Relaxed structures: amorphous Ga0.8Ge0.2O1.6 on GaN

The learned potential PET-MAD made the insulator by melting and quenching. DFT then relaxed each cell, the stacks only partly.

A periodic stack with two interfaces, and hydrogen caps where the channel is cut (Ga160Ge10H18N120O89), relaxed in r2SCAN:
397
Lattice="9.5674 5.5237 0 -9.5674 5.5237 0 0 0 47.6611" pbc="T T T"
Ga 1.545 2.72 0.029
Ga -4.802 2.785 0.008
Ga -6.413 5.506 0.005
Ga -1.62 8.276 0.025
Ga 1.574 8.318 0.019
Ga 0.004 5.533 0.142
Ga 3.122 5.536 0.082
N -4.777 4.633 0.634
N -1.616 4.6 0.645
N 4.725 4.588 0.648
N 7.908 4.586 0.634
N -3.236 7.347 0.572
N 6.374 7.353 0.562
N 1.543 10.148 0.637
N -0.046 1.813 0.656
N 3.153 1.821 0.655
N 1.569 4.56 0.688
N -0.018 7.406 0.69
N 3.18 7.386 0.665
Ga -3.186 1.839 2.56
Ga -0.009 1.834 2.589
Ga -7.984 4.61 2.58
Ga -4.78 4.614 2.582
Ga -1.605 4.599 2.592
Ga 1.594 4.591 2.623
Ga 4.779 4.599 2.597
Ga 7.968 4.603 2.581
Ga -6.383 7.361 2.594
Ga -3.198 7.358 2.565
Ga 0 7.38 2.619
Ga 3.189 7.373 2.604
N 0 0 3.237
N -4.784 2.762 3.237
N -1.595 2.762 3.237
N 1.595 2.762 3.237
N 4.784 2.762 3.237
N -6.378 5.524 3.237
N -3.189 5.524 3.237
N 0 5.524 3.237
N 3.189 5.524 3.237
N 6.378 5.524 3.237
N -1.595 8.286 3.237
N 1.595 8.286 3.237
Ga 0 0 5.194
Ga -4.784 2.762 5.194
Ga -1.595 2.762 5.194
Ga 1.595 2.762 5.194
Ga 4.784 2.762 5.194
Ga -6.378 5.524 5.194
Ga -3.189 5.524 5.194
Ga 0 5.524 5.194
Ga 3.189 5.524 5.194
Ga 6.378 5.524 5.194
Ga -1.595 8.286 5.194
Ga 1.595 8.286 5.194
N -3.189 1.841 5.834
N 0 1.841 5.834
N 3.189 1.841 5.834
N -7.973 4.603 5.834
N -4.784 4.603 5.834
N -1.595 4.603 5.834
N 1.595 4.603 5.834
N 4.784 4.603 5.834
N 7.973 4.603 5.834
N -3.189 7.365 5.834
N 0 7.365 5.834
N 3.189 7.365 5.834
Ga -3.189 1.841 7.792
Ga 0 1.841 7.792
Ga 3.189 1.841 7.792
Ga -7.973 4.603 7.792
Ga -4.784 4.603 7.792
Ga -1.595 4.603 7.792
Ga 1.595 4.603 7.792
Ga 4.784 4.603 7.792
Ga 7.973 4.603 7.792
Ga -3.189 7.365 7.792
Ga 0 7.365 7.792
Ga 3.189 7.365 7.792
N 0 0 8.432
N -4.784 2.762 8.432
N -1.595 2.762 8.432
N 1.595 2.762 8.432
N 4.784 2.762 8.432
N -6.378 5.524 8.432
N -3.189 5.524 8.432
N 0 5.524 8.432
N 3.189 5.524 8.432
N 6.378 5.524 8.432
N -1.595 8.286 8.432
N 1.595 8.286 8.432
Ga 0 0 10.389
Ga -4.784 2.762 10.389
Ga -1.595 2.762 10.389
Ga 1.595 2.762 10.389
Ga 4.784 2.762 10.389
Ga -6.378 5.524 10.389
Ga -3.189 5.524 10.389
Ga 0 5.524 10.389
Ga 3.189 5.524 10.389
Ga 6.378 5.524 10.389
Ga -1.595 8.286 10.389
Ga 1.595 8.286 10.389
N -3.189 1.841 11.029
N 0 1.841 11.029
N 3.189 1.841 11.029
N -7.973 4.603 11.029
N -4.784 4.603 11.029
N -1.595 4.603 11.029
N 1.595 4.603 11.029
N 4.784 4.603 11.029
N 7.973 4.603 11.029
N -3.189 7.365 11.029
N 0 7.365 11.029
N 3.189 7.365 11.029
H -3.189 1.841 12.049
H 0 1.841 12.049
H 3.189 1.841 12.049
H -7.973 4.603 12.049
H -1.595 4.603 12.049
H 4.784 4.603 12.049
H -3.189 7.365 12.049
H 0 7.365 12.049
H 3.189 7.365 12.049
H -3.189 1.841 16.009
H 0 1.841 16.009
H 3.189 1.841 16.009
H -7.973 4.603 16.009
H -1.595 4.603 16.009
H 4.784 4.603 16.009
H -3.189 7.365 16.009
H 0 7.365 16.009
H 3.189 7.365 16.009
N -3.189 1.841 17.029
N 0 1.841 17.029
N 3.189 1.841 17.029
N -7.973 4.603 17.029
N -4.784 4.603 17.029
N -1.595 4.603 17.029
N 1.595 4.603 17.029
N 4.784 4.603 17.029
N 7.973 4.603 17.029
N -3.189 7.365 17.029
N 0 7.365 17.029
N 3.189 7.365 17.029
Ga 0 0 17.669
Ga -4.784 2.762 17.669
Ga -1.595 2.762 17.669
Ga 1.595 2.762 17.669
Ga 4.784 2.762 17.669
Ga -6.378 5.524 17.669
Ga -3.189 5.524 17.669
Ga 0 5.524 17.669
Ga 3.189 5.524 17.669
Ga 6.378 5.524 17.669
Ga -1.595 8.286 17.669
Ga 1.595 8.286 17.669
N 0 0 19.626
N -4.784 2.762 19.626
N -1.595 2.762 19.626
N 1.595 2.762 19.626
N 4.784 2.762 19.626
N -6.378 5.524 19.626
N -3.189 5.524 19.626
N 0 5.524 19.626
N 3.189 5.524 19.626
N 6.378 5.524 19.626
N -1.595 8.286 19.626
N 1.595 8.286 19.626
Ga -3.189 1.841 20.266
Ga 0 1.841 20.266
Ga 3.189 1.841 20.266
Ga -7.973 4.603 20.266
Ga -4.784 4.603 20.266
Ga -1.595 4.603 20.266
Ga 1.595 4.603 20.266
Ga 4.784 4.603 20.266
Ga 7.973 4.603 20.266
Ga -3.189 7.365 20.266
Ga 0 7.365 20.266
Ga 3.189 7.365 20.266
N -3.189 1.841 22.223
N 0 1.841 22.223
N 3.189 1.841 22.223
N -7.973 4.603 22.223
N -4.784 4.603 22.223
N -1.595 4.603 22.223
N 1.595 4.603 22.223
N 4.784 4.603 22.223
N 7.973 4.603 22.223
N -3.189 7.365 22.223
N 0 7.365 22.223
N 3.189 7.365 22.223
Ga 0 0 22.863
Ga -4.784 2.762 22.863
Ga -1.595 2.762 22.863
Ga 1.595 2.762 22.863
Ga 4.784 2.762 22.863
Ga -6.378 5.524 22.863
Ga -3.189 5.524 22.863
Ga 0 5.524 22.863
Ga 3.189 5.524 22.863
Ga 6.378 5.524 22.863
Ga -1.595 8.286 22.863
Ga 1.595 8.286 22.863
N 0 0 24.82
N -4.784 2.762 24.82
N -1.595 2.762 24.82
N 1.595 2.762 24.82
N 4.784 2.762 24.82
N -6.378 5.524 24.82
N -3.189 5.524 24.82
N 0 5.524 24.82
N 3.189 5.524 24.82
N 6.378 5.524 24.82
N -1.595 8.286 24.82
N 1.595 8.286 24.82
Ga 4.783 4.599 25.444
Ga 0.002 1.849 25.462
Ga -7.971 4.608 25.503
Ga -4.796 4.593 25.471
Ga -1.579 4.603 25.453
Ga 1.6 4.61 25.459
Ga -6.365 7.362 25.483
Ga -3.189 7.374 25.456
Ga 0.011 7.359 25.463
Ga 3.2 7.366 25.472
Ga 6.368 7.367 25.461
Ga -1.587 10.125 25.482
N 0.021 1.887 27.409
N -4.788 4.583 27.42
N -1.545 4.612 27.401
N 1.648 4.624 27.39
N 4.808 4.59 27.372
N 0.063 7.349 27.391
N -6.317 7.366 27.44
N -3.158 7.379 27.404
N 3.24 7.367 27.412
N 6.37 7.351 27.396
N -7.963 4.634 27.494
N -1.557 10.117 27.472
Ga -3.169 5.51 27.913
Ga -1.609 2.779 28.014
Ga 1.652 2.797 28.006
Ga 3.244 5.528 28.032
Ga 6.369 5.503 27.997
Ga -1.514 8.242 28.041
Ga 0.008 0.061 28.091
Ga 4.828 2.795 28.087
Ga -6.335 5.535 28.142
Ga 0.06 5.512 28.092
Ga 1.65 8.275 28.059
Ga 4.795 8.275 28.142
O -2.058 2.736 29.821
O 1.786 2.91 29.833
O -3.244 5.522 29.754
O -1.391 7.759 29.849
O -0.252 0.557 29.91
O 3.491 5.432 29.876
O 0.328 5.467 29.916
O 6.31 5.503 29.879
O 1.76 8.051 29.865
O -4.268 8.538 29.916
O -4.851 2.887 30.012
O -6.431 5.806 29.965
Ga -3.063 7.22 30.43
Ga 7.623 6.56 30.61
Ga -3.325 3.892 30.759
Ga 0.362 7.19 30.79
Ga 1.027 1.579 30.892
Ga 1.823 4.584 30.948
Ge 4.939 4.794 31.042
Ga 3.295 7.417 31.127
Ge -6.315 5.227 31.617
O 3.531 3.871 31.805
O 1.794 6.316 31.812
O -4.551 4.84 31.931
O 0.546 3.055 31.962
O -8.035 5.712 32.017
O 4.729 6.384 31.976
O -2.08 4.255 32.098
O -0.261 8.542 32.057
O 2.806 9.05 32.126
O -2.974 7.146 32.291
O -1.707 1.383 32.366
O 6.299 4.501 32.37
Ge -1.068 3.02 32.744
Ga -2.01 8.724 32.835
O -5.746 6.66 32.886
Ga 1.121 9.462 32.853
Ge -4.061 6.032 33.186
Ga 3.557 2.999 33.413
Ga 5.866 6.229 33.645
O -3.736 2.535 33.868
O 2.223 3.982 34.211
O -0.76 3.138 34.456
O -1.593 8.527 34.515
O 1.172 10.124 34.522
O -3.49 5.324 34.624
O -4.68 8.279 34.638
O 1.627 7.492 34.665
O 4.476 5.418 34.811
Ga 2.516 5.909 35.118
O 7.348 5.937 35.055
Ge -3.771 3.633 35.217
Ga 0.888 3.464 35.351
Ge 1.19 8.851 35.7
Ga -1.852 9.772 35.75
Ge 4.706 3.949 35.926
Ga -1.43 1.85 35.999
O -5.334 3.755 35.956
O 0.527 1.881 36.205
O 1.064 5.089 36.183
O -2.647 3.148 36.458
O -0.291 9.372 36.656
O 3.178 6.522 36.826
O 6.238 3.926 36.859
O 3.368 3.711 36.989
Ga 3.728 8.203 37.299
O 1.957 8.871 37.322
Ga 1.974 5.403 37.77
O -1.172 1.236 37.871
Ga 0.7 1.475 38.043
Ga 0.295 9.113 38.457
O 1.511 2.88 38.785
O 0.654 6.24 38.806
O 4.88 8.093 38.778
O -1.441 8.252 38.806
O -2.593 5.381 38.927
Ga -3.133 9.09 38.853
O -8.76 5.391 39.016
Ga 3.251 3.317 39.059
O -4.631 7.996 39.068
O 3.222 5.22 39.175
O 6.145 5.465 39.174
Ga -3.398 3.864 39.419
Ga -1.198 6.424 39.366
Ga 7.597 6.584 39.467
Ga 4.533 6.428 39.786
O 1.138 8.594 40.047
O -2.111 2.709 40.264
Ga 1.409 6.747 40.491
Ga -7.916 4.752 40.598
O -6.244 5.396 40.635
O -3.099 8.885 40.946
O 3.376 3.194 41.008
O 8.223 5.703 41.017
O 3.196 7.144 40.983
Ga -4.606 7.816 40.991
O -0.503 6.485 41.113
O -4.035 3.968 41.199
O 5.484 6.307 41.56
O 1.508 5.164 41.662
Ga 6.639 4.914 41.759
Ge -5.151 5.122 41.962
Ga -2.538 3.161 42.062
O -4.19 6.552 42.174
O -8.533 4.99 42.33
Ge -0.067 5.377 42.528
Ge -0.432 0.283 42.566
Ga 2.508 3.736 42.572
Ga 3.971 6.629 42.601
O -1.569 4.521 42.881
O -0.522 1.89 43.164
O 4.012 4.814 43.326
O 7.774 4.81 43.321
O 2.662 2.08 43.361
O -3.395 2.537 43.526
O -5.621 4.558 43.507
O -0.047 6.751 43.738
O 0.94 4.261 43.804
O 2.927 7.423 43.853
Ga 0.102 2.829 44.638
Ga -3.089 3.597 44.945
Ga 3.268 9.093 44.858
Ga 1.613 6.583 44.951
Ga -6.584 7.119 45.017
Ga 4.382 4.557 45.097
Ga -1.332 6.486 45.079
Ga -1.787 10.007 45.137
O -2.803 5.425 45.652
O 4.305 2.812 45.795
O -1.462 2.976 45.752
O 6.093 5.063 45.787
O -6.45 5.46 45.825
O 9.124 5.46 45.806
O -1.695 8.215 45.775
O 1.426 2.354 45.88
O -4.699 3.124 45.856
O 3.024 5.539 45.898
O 1.798 8.302 45.853
O 0.153 5.832 46.017
Ga 4.711 2.747 47.641
Ga -1.566 2.761 47.616
Ga -3.185 5.508 47.57
Ga 6.308 5.488 47.65
Ga 9.509 5.517 47.581

A periodic stack with two interfaces, and hydrogen caps where the channel is cut (Ga160Ge10H18N120O89), relaxed in r2SCAN:
397
Lattice="9.5674 5.5237 0 -9.5674 5.5237 0 0 0 48.1358" pbc="T T T"
Ga -3.158 5.489 0.037
Ga -0.001 5.524 0.041
Ga 6.373 5.521 0.002
Ga -1.605 8.289 0.029
Ga 3.142 5.573 0.093
Ga -4.749 8.284 0.107
Ga 1.577 8.281 0.062
N -7.979 4.639 0.525
N -0.005 1.871 0.607
N -4.785 4.603 0.615
N -1.583 4.581 0.643
N 4.759 4.619 0.62
N 7.961 4.606 0.639
N -6.376 7.341 0.556
N 6.363 7.361 0.615
N 1.583 4.606 0.679
N -3.169 7.332 0.689
N -0.015 7.368 0.69
N 3.163 7.385 0.711
Ga -7.973 4.619 2.536
Ga -3.191 1.845 2.571
Ga -0.004 1.846 2.559
Ga -4.791 4.605 2.565
Ga -1.593 4.596 2.595
Ga 1.589 4.6 2.609
Ga 4.784 4.61 2.6
Ga 7.977 4.606 2.579
Ga -6.385 7.353 2.553
Ga -3.178 7.357 2.619
Ga -0.002 7.366 2.613
Ga 3.187 7.373 2.625
N 0 0 3.237
N -4.784 2.762 3.237
N -1.595 2.762 3.237
N 1.595 2.762 3.237
N 4.784 2.762 3.237
N -6.378 5.524 3.237
N -3.189 5.524 3.237
N 0 5.524 3.237
N 3.189 5.524 3.237
N 6.378 5.524 3.237
N -1.595 8.286 3.237
N 1.595 8.286 3.237
Ga 0 0 5.194
Ga -4.784 2.762 5.194
Ga -1.595 2.762 5.194
Ga 1.595 2.762 5.194
Ga 4.784 2.762 5.194
Ga -6.378 5.524 5.194
Ga -3.189 5.524 5.194
Ga 0 5.524 5.194
Ga 3.189 5.524 5.194
Ga 6.378 5.524 5.194
Ga -1.595 8.286 5.194
Ga 1.595 8.286 5.194
N -3.189 1.841 5.834
N 0 1.841 5.834
N 3.189 1.841 5.834
N -7.973 4.603 5.834
N -4.784 4.603 5.834
N -1.595 4.603 5.834
N 1.595 4.603 5.834
N 4.784 4.603 5.834
N 7.973 4.603 5.834
N -3.189 7.365 5.834
N 0 7.365 5.834
N 3.189 7.365 5.834
Ga -3.189 1.841 7.792
Ga 0 1.841 7.792
Ga 3.189 1.841 7.792
Ga -7.973 4.603 7.792
Ga -4.784 4.603 7.792
Ga -1.595 4.603 7.792
Ga 1.595 4.603 7.792
Ga 4.784 4.603 7.792
Ga 7.973 4.603 7.792
Ga -3.189 7.365 7.792
Ga 0 7.365 7.792
Ga 3.189 7.365 7.792
N 0 0 8.432
N -4.784 2.762 8.432
N -1.595 2.762 8.432
N 1.595 2.762 8.432
N 4.784 2.762 8.432
N -6.378 5.524 8.432
N -3.189 5.524 8.432
N 0 5.524 8.432
N 3.189 5.524 8.432
N 6.378 5.524 8.432
N -1.595 8.286 8.432
N 1.595 8.286 8.432
Ga 0 0 10.389
Ga -4.784 2.762 10.389
Ga -1.595 2.762 10.389
Ga 1.595 2.762 10.389
Ga 4.784 2.762 10.389
Ga -6.378 5.524 10.389
Ga -3.189 5.524 10.389
Ga 0 5.524 10.389
Ga 3.189 5.524 10.389
Ga 6.378 5.524 10.389
Ga -1.595 8.286 10.389
Ga 1.595 8.286 10.389
N -3.189 1.841 11.029
N 0 1.841 11.029
N 3.189 1.841 11.029
N -7.973 4.603 11.029
N -4.784 4.603 11.029
N -1.595 4.603 11.029
N 1.595 4.603 11.029
N 4.784 4.603 11.029
N 7.973 4.603 11.029
N -3.189 7.365 11.029
N 0 7.365 11.029
N 3.189 7.365 11.029
H -3.189 1.841 12.049
H 0 1.841 12.049
H 3.189 1.841 12.049
H -7.973 4.603 12.049
H -1.595 4.603 12.049
H 4.784 4.603 12.049
H -3.189 7.365 12.049
H 0 7.365 12.049
H 3.189 7.365 12.049
H -3.189 1.841 16.009
H 0 1.841 16.009
H 3.189 1.841 16.009
H -7.973 4.603 16.009
H -1.595 4.603 16.009
H 4.784 4.603 16.009
H -3.189 7.365 16.009
H 0 7.365 16.009
H 3.189 7.365 16.009
N -3.189 1.841 17.029
N 0 1.841 17.029
N 3.189 1.841 17.029
N -7.973 4.603 17.029
N -4.784 4.603 17.029
N -1.595 4.603 17.029
N 1.595 4.603 17.029
N 4.784 4.603 17.029
N 7.973 4.603 17.029
N -3.189 7.365 17.029
N 0 7.365 17.029
N 3.189 7.365 17.029
Ga 0 0 17.669
Ga -4.784 2.762 17.669
Ga -1.595 2.762 17.669
Ga 1.595 2.762 17.669
Ga 4.784 2.762 17.669
Ga -6.378 5.524 17.669
Ga -3.189 5.524 17.669
Ga 0 5.524 17.669
Ga 3.189 5.524 17.669
Ga 6.378 5.524 17.669
Ga -1.595 8.286 17.669
Ga 1.595 8.286 17.669
N 0 0 19.626
N -4.784 2.762 19.626
N -1.595 2.762 19.626
N 1.595 2.762 19.626
N 4.784 2.762 19.626
N -6.378 5.524 19.626
N -3.189 5.524 19.626
N 0 5.524 19.626
N 3.189 5.524 19.626
N 6.378 5.524 19.626
N -1.595 8.286 19.626
N 1.595 8.286 19.626
Ga -3.189 1.841 20.266
Ga 0 1.841 20.266
Ga 3.189 1.841 20.266
Ga -7.973 4.603 20.266
Ga -4.784 4.603 20.266
Ga -1.595 4.603 20.266
Ga 1.595 4.603 20.266
Ga 4.784 4.603 20.266
Ga 7.973 4.603 20.266
Ga -3.189 7.365 20.266
Ga 0 7.365 20.266
Ga 3.189 7.365 20.266
N -3.189 1.841 22.223
N 0 1.841 22.223
N 3.189 1.841 22.223
N -7.973 4.603 22.223
N -4.784 4.603 22.223
N -1.595 4.603 22.223
N 1.595 4.603 22.223
N 4.784 4.603 22.223
N 7.973 4.603 22.223
N -3.189 7.365 22.223
N 0 7.365 22.223
N 3.189 7.365 22.223
Ga 0 0 22.863
Ga -4.784 2.762 22.863
Ga -1.595 2.762 22.863
Ga 1.595 2.762 22.863
Ga 4.784 2.762 22.863
Ga -6.378 5.524 22.863
Ga -3.189 5.524 22.863
Ga 0 5.524 22.863
Ga 3.189 5.524 22.863
Ga 6.378 5.524 22.863
Ga -1.595 8.286 22.863
Ga 1.595 8.286 22.863
N 0 0 24.82
N -4.784 2.762 24.82
N -1.595 2.762 24.82
N 1.595 2.762 24.82
N 4.784 2.762 24.82
N -6.378 5.524 24.82
N -3.189 5.524 24.82
N 0 5.524 24.82
N 3.189 5.524 24.82
N 6.378 5.524 24.82
N -1.595 8.286 24.82
N 1.595 8.286 24.82
Ga -3.187 1.847 25.445
Ga 4.781 4.606 25.449
Ga -0.004 1.835 25.452
Ga -7.964 4.599 25.485
Ga -4.789 4.609 25.5
Ga -1.592 4.603 25.5
Ga 1.593 4.606 25.469
Ga -6.385 7.358 25.452
Ga -3.188 7.358 25.464
Ga 0.014 7.373 25.495
Ga 3.189 7.371 25.46
Ga -1.59 10.126 25.471
N -0.004 1.806 27.376
N -3.175 1.859 27.373
N -7.935 4.589 27.436
N 1.595 4.61 27.423
N 4.788 4.602 27.386
N -3.192 7.337 27.418
N -6.402 7.35 27.39
N 3.216 7.381 27.389
N -1.585 10.111 27.436
N -4.797 4.617 27.494
N -1.578 4.605 27.487
N 0.05 7.399 27.482
Ga -4.754 2.749 28.042
Ga 4.744 2.744 27.961
Ga 1.564 2.756 28.002
Ga 3.204 5.535 28.031
Ga 6.381 5.561 27.998
Ga -1.589 8.265 28.045
Ga -1.573 2.725 28.06
Ga -3.198 5.505 28.122
Ga 0.04 5.539 28.112
Ga 1.684 8.301 28.14
Ga 0.031 11.018 28.055
Ga -6.399 5.553 28.152
O 1.428 2.633 29.821
O 4.61 2.788 29.825
O 6.297 5.471 29.836
O 3.042 5.795 29.82
O -1.559 2.312 29.851
O -9.31 5.406 29.89
O -0.088 5.843 29.94
O -1.939 8.147 29.915
O 4.939 8.066 29.896
O -3.16 5.503 30.023
O -6.528 5.787 30.028
O 2.188 8.519 30.009
Ga 6.117 3.724 30.354
Ge 3.445 7.254 30.73
Ga -0.076 1.561 30.752
Ga 2.926 2.028 30.769
Ga -1.726 6.465 30.789
Ga -7.865 4.665 30.994
Ga 6.509 7.232 31.06
Ga -4.015 4.701 31.537
Ga 0.827 5.559 31.585
O 8.003 6.388 31.94
O 1.315 1.24 32.014
O -2.765 3.406 32.04
O -5.742 4.183 32.026
O 4.74 6.797 31.981
O 6.511 3.787 32.119
O 2.236 6.67 32.104
O 0.512 3.835 32.2
O 3.396 2.862 32.315
O 0.43 9.605 32.319
O -0.892 5.962 32.356
Ga -1.385 10.182 32.463
O -3.566 6.129 32.669
Ga 4.985 3.284 33.05
Ga -1.292 4.103 33.045
Ga 1.254 2.539 33.377
Ga 3.607 6.295 33.435
Ga -5.792 4.28 33.84
O 4.493 4.761 34.087
O -1.298 9.626 34.228
O -7.419 5.014 34.252
Ga 0.572 9.562 34.322
O -0.401 2.96 34.377
O 2.148 5.355 34.496
Ge -3.374 6.116 34.497
O -3.901 7.925 34.49
O 3.726 7.977 34.487
O -2.263 4.648 34.61
O 2.341 2.331 34.896
O -4.904 5.381 35.016
O 0.713 7.894 35.038
Ga 3.243 3.955 35.3
Ga -2.471 8.784 35.389
Ge 1.303 6.406 35.638
Ga -7.322 6.113 35.788
Ga -1.27 3.593 35.923
O -9.154 5.589 35.908
O -2.244 6.973 35.88
O 0.121 5.356 36.318
Ge 3.53 8.143 36.281
O 6.681 4.585 36.491
O -1.883 1.749 36.61
O -6.755 4.156 36.714
O 2.604 6.768 36.797
O -4.499 2.851 36.994
O 3.753 3.822 36.974
Ge -0.61 0.618 37.219
Ga -1.241 6.212 37.264
O -1.834 4.448 37.515
O -6.753 6.52 37.593
Ga 5.323 4.29 37.651
Ga 6.245 7.277 37.8
O 0.292 1.981 37.945
Ga -5.841 4.926 38.126
O -4.151 5.558 38.39
O -0.853 10.476 38.436
O 5.44 5.867 38.671
O -0.876 7.269 38.672
Ge 1.767 1.794 38.842
O -3.435 8.647 38.892
Ga -2.838 4.321 39.103
O 2.313 3.343 39.349
O -2.952 2.56 39.395
Ga -3.711 6.948 39.58
Ga -1.87 9.499 39.571
O -6.182 4.133 39.711
O -7.961 6.246 40.223
O -2.474 5.726 40.287
Ga 5.676 6.341 40.519
Ga -0.854 6.754 40.464
Ga 3.512 3.545 40.645
O -5.037 7.411 40.734
Ge -7.266 4.757 40.901
O 7.153 5.266 40.882
O -1.619 8.382 41.066
O 4.279 5.125 41.206
O 0.319 5.896 41.459
O 1.209 9.084 41.473
O 5.376 7.675 41.705
O 3.112 3.14 42.428
O -6.468 5.379 42.404
Ga -1.996 9.793 42.417
Ga -5.625 7.036 42.469
Ga 4.029 4.774 43.068
Ga 0.071 5.524 43.19
Ga 0.839 8.959 43.266
O 5.985 4.099 43.427
Ge 5.603 7.547 43.396
O -0.612 10.012 43.533
O -1.391 4.708 43.78
O 7.149 6.867 43.827
O 1.725 5.049 43.898
O -4.718 6.338 43.9
O 4.224 6.538 43.976
O 0.111 7.324 43.997
O -4.072 3.671 44.1
O 2.547 8.843 44.13
Ga -5.745 4.651 44.179
O 3.884 3.953 44.778
Ga -2.424 4.162 45.098
Ga 5.696 4.097 45.258
Ge 2.269 4.378 45.399
Ga 3.12 7.455 45.385
Ga 7.865 6.504 45.458
Ga -4.491 6.572 45.684
Ge -0.097 7.309 45.749
O -6.008 5.576 46.072
O -0.251 0.306 46.238
O -1.891 2.758 46.227
O 1.613 3.065 46.278
O 6.414 5.448 46.256
O -3.12 5.47 46.281
O -0.071 5.654 46.329
O 1.436 8.029 46.343
O -1.448 8.225 46.319
O 4.414 8.241 46.347
O 2.857 5.761 46.38
O -4.228 8.202 46.43
Ga -6.354 5.485 47.95
Ga -0.043 0.036 48.005
Ga -1.611 2.766 48.087
Ga 1.585 2.786 48.098
Ga 4.746 8.273 48.104
